Relaxed structures: F-43m AlAs(110) on F-43m GaP(110)

1 cell of AlAs(110) on 1 of GaP(110), with [1-10] along [1-10]; the film is strained by −4.1% and −4.1% in the plane and +2.8% along its normal. The learned potential PET-MAD placed the film on the substrate, for up to three pairs of terminations. DFT then relaxed up to 6 Å on each side of the interface, with the rest of the substrate held and the rest of the film rigid, and the same atoms of each slab alone.

The interface (9 Al, 9 As, 10 Ga and 10 P atoms), relaxed in r2SCAN+rVV10:
38
Lattice="3.8427 0 0 0 5.4344 0 0 0 50.4" pbc="T T F"
P 3.837 1.202 7.124
Ga 1.916 2.338 7.724
Ga 3.842 0.001 9.173
P 1.919 4.078 9.259
P 3.842 1.336 11.151
Ga 1.922 2.704 11.188
Ga 0 0 13.087
P 1.921 4.076 13.087
P 0 1.359 15.008
Ga 1.921 2.717 15.008
Ga 0 0 16.929
P 1.921 4.076 16.929
P 0 1.359 18.851
Ga 1.921 2.717 18.851
P 1.922 4.074 20.771
Ga 0.001 5.43 20.766
P 0.001 1.359 22.68
Ga 1.922 2.709 22.689
P 1.922 4.078 24.601
Ga 0.001 5.42 24.581
As 0.001 1.349 26.592
Al 1.922 2.783 26.569
As 1.922 4.058 28.642
Al 0.001 0.055 28.651
As 0.001 1.342 30.71
Al 1.922 2.769 30.705
Al 0 0.046 32.768
As 1.923 4.059 32.768
As 0.002 1.341 34.827
Al 1.922 2.764 34.827
Al 0 0.046 36.886
As 1.923 4.059 36.886
Al 1.923 2.737 38.908
As 0.002 1.306 38.971
As 1.926 4.057 40.948
Al 0.005 0.058 41.11
Al 1.919 2.305 42.587
As 3.842 1.126 43.32

The strained slab of F-43m AlAs(110) alone (9 Al and 9 As atoms), relaxed in r2SCAN+rVV10:
18
Lattice="3.8427 0 0 0 5.4344 0 0 0 30.24" pbc="T T F"
As 0.001 1.126 6.606
Al 1.923 2.325 7.321
Al 0.002 0.062 8.826
As 1.923 4.056 8.978
As 0.002 1.3 10.964
Al 1.923 2.738 11.028
Al 0.001 0.039 13.059
As 1.924 4.051 13.058
As 0.002 1.334 15.117
Al 1.922 2.756 15.117
Al 0.001 0.039 17.176
As 1.924 4.051 17.176
Al 1.924 2.729 19.199
As 0.003 1.298 19.261
As 1.927 4.05 21.239
Al 0.006 0.051 21.401
Al 1.92 2.298 22.878
As 3.842 1.118 23.61
